Relaxed structures: I-4 Ni3P(110) on R-3 MgPSe3(0001)

5 cells of Ni3P(110) on 4 of MgPSe3(0001), with [1-15] along [1-210]; the film is strained by +2.6% and +2.2% in the plane and −2.0% along its normal. The learned potential PET-MAD placed the film on the substrate, for up to three pairs of terminations. DFT then relaxed up to 6 Å on each side of the interface, with the rest of the substrate held and the rest of the film rigid, and the same atoms of each slab alone.

The interface (24 Mg, 120 Ni, 64 P and 72 Se atoms), relaxed in r2SCAN+rVV10:
280
Lattice="12.7836 0 0 -6.3918 11.0709 0 0 0 43.2" pbc="T T F"
Se 4.251 0.018 6.72
Se 10.643 0.018 6.72
Se 1.085 1.837 6.72
Se 7.476 1.837 6.72
Se 4.244 3.675 6.721
Se 10.636 3.675 6.721
Se 1.055 5.553 6.72
Se 7.447 5.553 6.72
Se -2.111 7.373 6.72
Se 4.281 7.373 6.72
Se 1.048 9.21 6.721
Se 7.44 9.21 6.721
P 3.195 1.844 7.323
P 9.586 1.844 7.323
P -0.001 7.38 7.323
P 6.39 7.38 7.323
Mg 6.388 0.001 8.444
Mg 12.78 0.001 8.444
Mg -0.004 3.691 8.427
Mg 6.388 3.691 8.427
Mg 3.192 5.537 8.444
Mg 9.584 5.537 8.444
Mg -3.199 9.227 8.427
Mg 3.192 9.227 8.427
P 3.195 1.847 9.536
P 9.587 1.847 9.536
P -0.001 7.382 9.536
P 6.391 7.382 9.536
Se 2.148 0.017 10.142
Se 8.54 0.017 10.142
Se 5.304 1.856 10.145
Se 11.695 1.856 10.145
Se 2.131 3.669 10.141
Se 8.523 3.669 10.141
Se -1.048 5.552 10.142
Se 5.344 5.552 10.142
Se 2.108 7.391 10.145
Se 8.499 7.391 10.145
Se -1.064 9.204 10.141
Se 5.327 9.204 10.141
Se 1.035 1.837 13.429
Se 7.427 1.837 13.429
Se -2.122 3.72 13.429
Se 4.269 3.72 13.429
Se 1.087 5.513 13.429
Se 7.479 5.513 13.429
Se -2.161 7.373 13.429
Se 4.231 7.373 13.429
Se -5.318 9.256 13.429
Se 1.073 9.256 13.429
Se -2.109 11.049 13.429
Se 4.283 11.049 13.429
P 0 0 14.032
P 6.392 0 14.032
P -3.196 5.535 14.032
P 3.196 5.535 14.032
Mg 3.196 1.845 15.115
Mg 9.588 1.845 15.115
Mg 0 7.381 15.115
Mg 6.392 7.381 15.115
Mg 0 3.69 15.165
Mg 6.392 3.69 15.165
Mg -3.196 9.226 15.165
Mg 3.196 9.226 15.165
P 0 0 16.248
P 6.392 0 16.248
P -3.196 5.535 16.248
P 3.196 5.535 16.248
Se 2.109 0.022 16.852
Se 8.501 0.022 16.852
Se 5.318 1.815 16.852
Se 11.71 1.815 16.852
Se 2.161 3.698 16.852
Se 8.553 3.698 16.852
Se -1.087 5.558 16.852
Se 5.305 5.558 16.852
Se 2.122 7.351 16.852
Se 8.514 7.351 16.852
Se -1.035 9.234 16.852
Se 5.357 9.234 16.852
Se 4.275 3.706 19.94
Se 0.988 1.785 20.014
Se 0.94 5.48 20.014
Se 10.599 3.563 20.11
Se 7.376 5.581 20.076
Se -2.076 7.377 20.103
Se -5.252 9.223 20.148
Se -2.037 10.998 20.128
Se 7.46 1.888 20.204
Se 4.204 7.509 20.276
Se 1.131 9.278 20.433
Se 4.206 11.03 20.403
P -0.052 3.623 20.643
P 6.349 3.722 20.661
P -3.138 9.195 20.74
P 3.195 9.242 21.281
Mg 3.182 1.86 21.55
Mg 3.123 5.518 21.64
Mg 9.553 5.512 21.645
Mg 0.008 7.314 21.848
Mg 6.34 7.398 21.838
Mg -6.364 11.061 21.869
Mg 6.418 0.05 21.997
Mg 9.622 1.855 21.986
P 0.031 3.61 22.85
P 6.256 3.78 22.865
P -3.128 9.178 22.955
Se 2.163 3.613 23.322
Se 2.374 0.045 23.506
Se 5.137 1.986 23.481
Se -1.229 5.345 23.491
Se 5.11 5.522 23.522
Se 2.029 7.081 23.493
Se 8.559 7.294 23.52
Se 8.36 3.935 23.554
Se -0.996 9.122 23.627
Se 5.563 9.215 23.558
Se 8.49 0.292 23.739
Se -0.877 1.814 23.688
P 3.167 9.188 23.795
Ni 3.266 0.018 25.846
Ni -1.702 4.522 25.844
Ni 4.363 5.084 25.85
Ni 2.058 6.617 25.834
Ni 9.316 0.612 25.95
Ni 8.144 7.271 25.874
Ni 5.96 8.881 25.869
Ni -0.896 9.438 25.934
Ni 7.247 2.159 25.978
Ni 0.363 2.818 26.023
Ni 8.271 4.591 26.012
Ni 4.452 2.418 26.063
Ni 3.12 9.066 26.082
Ni 0.525 0.249 26.295
P 5.562 0.508 26.299
P 9.508 2.756 26.292
P 0.53 4.983 26.287
Ni -0.723 6.882 26.272
P 4.391 7.215 26.28
P -4.637 9.426 26.308
P 2.24 1.836 26.592
P 6.111 3.989 26.591
P -2.886 6.23 26.626
P 0.958 8.43 26.612
P 4.759 10.639 26.644
Ni 2.423 4.037 26.93
Ni 6.269 6.235 27
Ni 1.044 10.643 27.026
Ni 11.284 1.761 27.066
Ni -2.778 8.461 27.059
Ni 9.85 4.19 27.919
Ni 4.734 8.619 27.948
Ni 5.991 1.932 27.961
Ni 3.447 6.308 28.026
Ni 0.96 6.365 27.967
Ni -4.185 10.796 27.992
Ni 8.538 1.887 28.105
Ni -0.434 4.106 28.084
Ni 7.236 8.521 28.075
Ni -1.721 10.721 28.087
Ni 4.705 4.241 28.303
Ni 8.514 6.473 28.345
Ni 0.843 2.018 28.367
Ni -0.431 8.669 28.358
Ni 3.371 10.884 28.372
Ni 3.413 2.066 28.451
Ni 7.273 4.269 28.451
Ni -1.706 6.479 28.515
Ni 2.149 8.672 28.469
Ni 5.946 10.892 28.539
Ni 2.114 4.404 29.342
Ni 11.045 2.208 29.407
Ni 5.932 6.618 29.365
Ni -3.024 8.846 29.417
Ni 0.817 11.056 29.391
P 5.195 1.016 29.698
P 9.039 3.26 29.686
P 0.091 5.456 29.693
P 3.918 7.65 29.68
P -5.047 9.882 29.704
P 10.985 0.167 30.232
P 2.062 2.388 30.2
Ni 6.922 2.479 30.237
P 5.886 4.589 30.187
Ni -2.031 4.676 30.247
P -3.07 6.807 30.22
P 0.78 9.021 30.205
Ni 3.101 0.271 30.254
Ni 1.818 6.892 30.256
Ni 5.625 9.082 30.257
Ni 0.481 0.803 30.611
Ni 9.029 1.171 30.595
Ni 4.304 2.997 30.589
Ni 0.1 3.388 30.591
Ni 8.127 5.208 30.594
Ni 3.93 5.584 30.579
Ni -0.802 7.435 30.607
Ni 7.75 7.803 30.588
Ni 3.017 9.633 30.599
Ni -1.185 10.017 30.6
Ni 5.369 1.143 31.891
Ni 9.204 3.357 31.891
Ni 0.256 5.572 31.891
Ni 4.091 7.786 31.891
Ni -4.858 10 31.891
Ni 11.261 1.707 31.967
Ni 2.312 3.921 31.967
Ni 6.147 6.136 31.967
Ni -2.801 8.35 31.967
Ni 1.034 10.564 31.967
Ni 2.409 1.437 32.266
P 7.555 1.692 32.298
Ni 6.244 3.651 32.266
P -1.394 3.906 32.298
Ni -2.705 5.865 32.266
P 2.441 6.121 32.298
Ni 1.13 8.08 32.266
P 6.276 8.335 32.298
Ni 4.966 10.294 32.266
P -2.672 10.549 32.298
P 0.274 0.649 32.813
P 4.109 2.863 32.813
P 7.944 5.078 32.813
P -1.004 7.292 32.813
P 2.831 9.506 32.813
Ni 9.335 0.707 33.136
Ni 0.386 2.922 33.136
Ni 4.222 5.136 33.136
Ni 8.057 7.35 33.136
Ni -0.892 9.564 33.136
Ni 4.104 0.794 34.042
Ni 7.939 3.008 34.042
Ni -1.01 5.222 34.042
Ni 2.825 7.437 34.042
Ni 6.66 9.651 34.042
Ni 6.66 0.835 34.172
Ni 10.495 3.05 34.172
Ni 1.547 5.264 34.172
Ni 5.382 7.478 34.172
Ni -3.567 9.692 34.172
Ni 11.685 0.903 34.436
Ni 2.737 3.118 34.436
Ni 6.572 5.332 34.436
Ni -2.377 7.546 34.436
Ni 1.458 9.76 34.436
Ni 1.491 0.911 34.508
Ni 5.325 3.125 34.508
Ni 9.161 5.34 34.508
Ni 0.212 7.554 34.508
Ni 4.047 9.768 34.508
Ni 9.281 1.01 35.539
Ni 0.332 3.224 35.539
Ni 4.168 5.438 35.539
Ni 8.003 7.653 35.539
Ni -0.946 9.867 35.539
P 7.344 2.033 36.001
P -1.604 4.247 36.001
P 2.231 6.462 36.001
P 6.066 8.676 36.001
P -2.883 10.89 36.001
Ni 5.136 1.408 36.267
Ni 8.971 3.622 36.267
Ni 0.023 5.836 36.267
Ni 3.858 8.05 36.267
Ni -5.091 10.264 36.267
P 0.24 1.145 36.355
P 4.075 3.36 36.355
P 7.91 5.574 36.355
P -1.039 7.788 36.355
P 2.796 10.002 36.355
Ni 2.52 1.708 36.501
Ni 11.111 2.143 36.473
Ni 6.355 3.922 36.501
Ni 2.163 4.358 36.473
Ni -2.593 6.136 36.501
Ni 5.998 6.572 36.473
Ni 1.242 8.351 36.501
Ni -2.951 8.786 36.473
Ni 5.077 10.565 36.501
Ni 0.884 11 36.473

The strained slab of I-4 Ni3P(110) alone (120 Ni and 40 P atoms), relaxed in r2SCAN+rVV10:
160
Lattice="12.7836 0 0 -6.3918 11.0709 0 0 0 24" pbc="T T F"
Ni 3.338 0.23 6.768
Ni 9.3 0.804 6.791
Ni 7.173 2.443 6.768
Ni 0.352 3.018 6.79
Ni -1.775 4.658 6.768
Ni 4.186 5.233 6.79
Ni 2.06 6.872 6.768
Ni 8.021 7.447 6.791
Ni 5.895 9.086 6.768
Ni -0.927 9.661 6.79
P 5.559 0.741 6.896
P 9.394 2.956 6.896
P 0.446 5.17 6.896
P 4.281 7.384 6.896
P -4.668 9.598 6.896
Ni 0.576 0.418 6.99
Ni 4.411 2.632 6.99
Ni 8.246 4.846 6.99
Ni -0.702 7.06 6.99
Ni 3.133 9.275 6.99
P 2.213 2.039 7.232
P 6.049 4.253 7.233
P -2.9 6.468 7.232
P 0.935 8.682 7.233
P 4.77 10.896 7.233
Ni 11.246 2.007 7.699
Ni 2.297 4.221 7.699
Ni 6.133 6.434 7.699
Ni -2.816 8.649 7.699
Ni 1.019 10.863 7.699
Ni 5.975 1.944 8.748
Ni 9.811 4.157 8.748
Ni 0.862 6.372 8.748
Ni 4.697 8.586 8.748
Ni -4.251 10.8 8.748
Ni 8.503 1.932 8.827
Ni -0.444 4.146 8.827
Ni 3.39 6.361 8.827
Ni 7.226 8.575 8.827
Ni -1.723 10.789 8.827
Ni 0.818 2.034 9.07
Ni 4.653 4.248 9.07
Ni 8.488 6.462 9.07
Ni -0.46 8.676 9.07
Ni 3.375 10.89 9.07
Ni 3.353 2.038 9.184
Ni 7.188 4.252 9.185
Ni -1.76 6.466 9.185
Ni 2.075 8.681 9.185
Ni 5.91 10.895 9.185
Ni 11.05 2.178 10.107
Ni 2.102 4.392 10.108
Ni 5.937 6.606 10.108
Ni -3.012 8.82 10.108
Ni 0.823 11.034 10.108
P 5.205 1.002 10.453
P 9.04 3.216 10.453
P 0.092 5.43 10.453
P 3.927 7.644 10.453
P -5.021 9.858 10.453
P 10.984 0.147 10.929
P 2.036 2.361 10.929
P 5.871 4.575 10.929
P -3.078 6.789 10.929
P 0.757 9.004 10.929
Ni 3.1 0.261 10.989
Ni 6.935 2.475 10.989
Ni -2.014 4.689 10.989
Ni 1.821 6.903 10.989
Ni 5.657 9.117 10.989
Ni 0.456 0.759 11.318
Ni 9.033 1.142 11.331
Ni 4.291 2.973 11.318
Ni 0.085 3.356 11.331
Ni 8.127 5.188 11.318
Ni 3.92 5.57 11.331
Ni -0.822 7.402 11.318
Ni 7.755 7.784 11.331
Ni 3.013 9.616 11.318
Ni -1.194 9.999 11.331
Ni 5.363 1.134 12.626
Ni 9.198 3.348 12.626
Ni 0.249 5.562 12.626
Ni 4.084 7.776 12.626
Ni -4.864 9.99 12.626
Ni 11.254 1.698 12.702
Ni 2.306 3.912 12.702
Ni 6.141 6.126 12.702
Ni -2.807 8.34 12.702
Ni 1.028 10.554 12.702
Ni 2.403 1.427 13.001
P 7.548 1.683 13.033
Ni 6.237 3.642 13.001
P -1.4 3.897 13.033
Ni -2.711 5.856 13.001
P 2.435 6.111 13.033
Ni 1.124 8.07 13.001
P 6.27 8.325 13.033
Ni 4.959 10.284 13.001
P -2.679 10.539 13.033
P 0.268 0.64 13.548
P 4.103 2.854 13.548
P 7.938 5.068 13.548
P -1.01 7.282 13.548
P 2.825 9.496 13.548
Ni 9.329 0.698 13.871
Ni 0.38 2.912 13.871
Ni 4.215 5.126 13.871
Ni 8.05 7.34 13.871
Ni -0.898 9.555 13.871
Ni 4.097 0.784 14.777
Ni 7.932 2.999 14.777
Ni -1.016 5.213 14.777
Ni 2.819 7.427 14.777
Ni 6.654 9.641 14.777
Ni 6.654 0.826 14.906
Ni 10.489 3.04 14.906
Ni 1.54 5.254 14.906
Ni 5.375 7.468 14.906
Ni -3.573 9.682 14.906
Ni 1.484 0.902 15.242
Ni 11.679 0.894 15.171
Ni 2.731 3.108 15.171
Ni 5.319 3.116 15.242
Ni 6.565 5.322 15.171
Ni 9.154 5.33 15.242
Ni -2.383 7.536 15.171
Ni 0.206 7.544 15.242
Ni 1.452 9.75 15.171
Ni 4.041 9.758 15.242
Ni 9.275 1 16.274
Ni 0.326 3.215 16.274
Ni 4.161 5.429 16.274
Ni 7.996 7.643 16.274
Ni -0.952 9.857 16.274
P 7.338 2.024 16.736
P -1.611 4.238 16.736
P 2.224 6.452 16.736
P 6.059 8.666 16.736
P -2.889 10.88 16.736
Ni 5.13 1.398 17.002
Ni 8.965 3.612 17.002
Ni 0.016 5.826 17.002
Ni 3.851 8.04 17.002
Ni -5.097 10.255 17.002
P 0.233 1.136 17.09
P 4.068 3.35 17.09
P 7.903 5.564 17.09
P -1.045 7.778 17.09
P 2.79 9.992 17.09
Ni 2.514 1.699 17.235
Ni 11.105 2.134 17.208
Ni 6.349 3.913 17.235
Ni 2.156 4.348 17.208
Ni -2.599 6.127 17.235
Ni 5.991 6.562 17.208
Ni 1.236 8.341 17.235
Ni -2.957 8.777 17.208
Ni 5.071 10.555 17.235
Ni 0.878 10.991 17.208
